Relaxed crystal structures

CuBr (F-43m), relaxed in HSE06+D3:
{"group": "F-43m", "cell": {"a": 5.624}, "sites": [["Cu", "4a", 0, 0, 0], ["Br", "4c", 0.25, 0.25, 0.25]]}

MgS (Fm-3m), relaxed in HSE06+D3:
{"group": "Fm-3m", "cell": {"a": 5.115}, "sites": [["Mg", "4a", 0, 0, 0], ["S", "4b", 0.5, 0.5, 0.5]]}
